Relaxed crystal structures

MgAl(BO3)(CO3) (R3), relaxed in r2SCAN+rVV10:
{"group": "R3", "cell": {"a": 4.554, "c": 14.394}, "sites": [["Mg", "3a", 0, 0, 0], ["Al", "3a", 0, 0, 0.5159], ["B", "3a", 0, 0, 0.251], ["C", "3a", 0, 0, 0.7627], ["O", "9b", 0.29, -0.0196, 0.2517], ["O", "9b", -0.2709, 0.0228, 0.7617]]}

MgGa(BO3)(CO3) (R3), relaxed in r2SCAN+rVV10:
{"group": "R3", "cell": {"a": 4.609, "c": 14.584}, "sites": [["Mg", "3a", 0, 0, 0], ["Ga", "3a", 0, 0, 0.5152], ["B", "3a", 0, 0, 0.2508], ["C", "3a", 0, 0, 0.7591], ["O", "9b", 0.293, -0.0076, 0.2519], ["O", "9b", -0.2734, 0.0121, 0.7581]]}

MgAl(BO3)(CO3) (P2/c), relaxed in r2SCAN+rVV10:
{"group": "P2/c", "cell": {"a": 5.453, "b": 4.531, "c": 7.053, "beta": 103.68}, "sites": [["Al", "2a", 0, 0, 0], ["Mg", "2b", 0.5, 0.5, 0], ["B", "2e", 0, 0.4871, 0.25], ["C", "2f", 0.5, -0.0046, 0.25], ["O", "2e", 0, 0.7956, 0.25], ["O", "4g", 0.1377, 0.3339, 0.4075], ["O", "2f", 0.5, 0.7167, 0.25], ["O", "4g", 0.3479, 0.1397, 0.1136]]}

MgGa(BO3)(CO3) (P2/c), relaxed in r2SCAN+rVV10:
{"group": "P2/c", "cell": {"a": 5.541, "b": 4.578, "c": 7.142, "beta": 103.39}, "sites": [["Ga", "2a", 0, 0, 0], ["Mg", "2b", 0.5, 0.5, 0], ["B", "2e", 0, 0.4882, 0.25], ["C", "2f", 0.5, -0.002, 0.25], ["O", "2e", 0, 0.7927, 0.25], ["O", "4g", 0.1415, 0.3412, 0.4043], ["O", "2f", 0.5, 0.7215, 0.25], ["O", "4g", 0.3561, 0.1425, 0.1136]]}

MgSi(BO3)2 (R-3), relaxed in r2SCAN+rVV10:
{"group": "R-3", "cell": {"a": 4.48, "c": 14.025}, "sites": [["Mg", "3a", 0, 0, 0], ["Si", "3b", 0, 0, 0.5], ["B", "6c", 0, 0, 0.2392], ["O", "18f", 0.2881, -0.0348, 0.2415]]}

Mg3Si(BO3)2(CO3)2 (R-3), relaxed in r2SCAN+rVV10:
{"group": "R-3", "cell": {"a": 4.535, "c": 29.064}, "sites": [["Si", "3a", 0, 0, 0], ["Mg", "3b", 0, 0, 0.5], ["Mg", "6c", 0, 0, 0.2539], ["B", "6c", 0, 0, 0.368], ["C", "6c", 0, 0, 0.1234], ["O", "18f", -0.2831, 0.0382, 0.3692], ["O", "18f", 0.2831, 0.0009, 0.1234]]}

Mg3Si(BO3)2(CO3)2 (R-3), relaxed in r2SCAN:
{"group": "R-3", "cell": {"a": 4.543, "c": 29.24}, "sites": [["Si", "3a", 0, 0, 0], ["Mg", "3b", 0, 0, 0.5], ["Mg", "6c", 0, 0, 0.254], ["B", "6c", 0, 0, 0.3678], ["C", "6c", 0, 0, 0.1234], ["O", "18f", -0.2822, 0.039, 0.3691], ["O", "18f", 0.2826, 0.0009, 0.1233]]}

MgSi(BO3)F3 (R3), relaxed in r2SCAN+rVV10:
{"group": "R3", "cell": {"a": 4.502, "c": 13.623}, "sites": [["Mg", "3a", 0, 0, 0], ["Si", "3a", 0, 0, 0.506], ["B", "3a", 0, 0, 0.2418], ["O", "9b", 0.2885, -0.0329, 0.2443], ["F", "9b", -0.3337, 0.0326, 0.7602]]}

Mg3Si(BO3)2(CO3)2 (R-3), relaxed in r2SCAN+rVV10:
{"group": "R-3", "cell": {"a": 4.536, "c": 58.091}, "sites": [["Mg", "3a", 0, 0, 0], ["Mg", "3b", 0, 0, 0.5], ["Mg", "6c", 0, 0, 0.1234], ["Mg", "6c", 0, 0, 0.2536], ["Si", "6c", 0, 0, 0.3733], ["B", "6c", 0, 0, 0.0573], ["B", "6c", 0, 0, 0.3107], ["C", "6c", 0, 0, 0.1883], ["C", "6c", 0, 0, 0.4351], ["O", "18f", 0.2832, -0.0381, 0.058], ["O", "18f", 0.2838, -0.0378, 0.3113], ["O", "18f", -0.2823, 0, 0.1883], ["O", "18f", -0.283, -0.001, 0.4351]]}

Mg3Si(BO3)2(CO3)2 (C2), relaxed in r2SCAN+rVV10:
{"group": "C2", "cell": {"a": 7.286, "b": 9.067, "c": 7.406, "beta": 132.83}, "sites": [["Mg", "2a", 0, 0, 0], ["Si", "2a", 0, 0.5428, 0], ["Mg", "4c", 0.8164, 0.7193, 0.5468], ["C", "2b", 0, -0.0078, 0.5], ["C", "2b", 0, 0.4476, 0.5], ["B", "4c", 0.6687, 0.7605, 0.9497], ["O", "2b", 0, 0.8551, 0.5], ["O", "4c", 0.793, 0.065, 0.3437], ["O", "2b", 0, 0.5863, 0.5], ["O", "4c", 0.211, 0.3798, 0.6446], ["O", "4c", 0.8999, 0.691, 0.0797], ["O", "4c", 0.463, 0.6775, 0.7999], ["O", "4c", 0.6678, 0.9143, 0.9813]]}
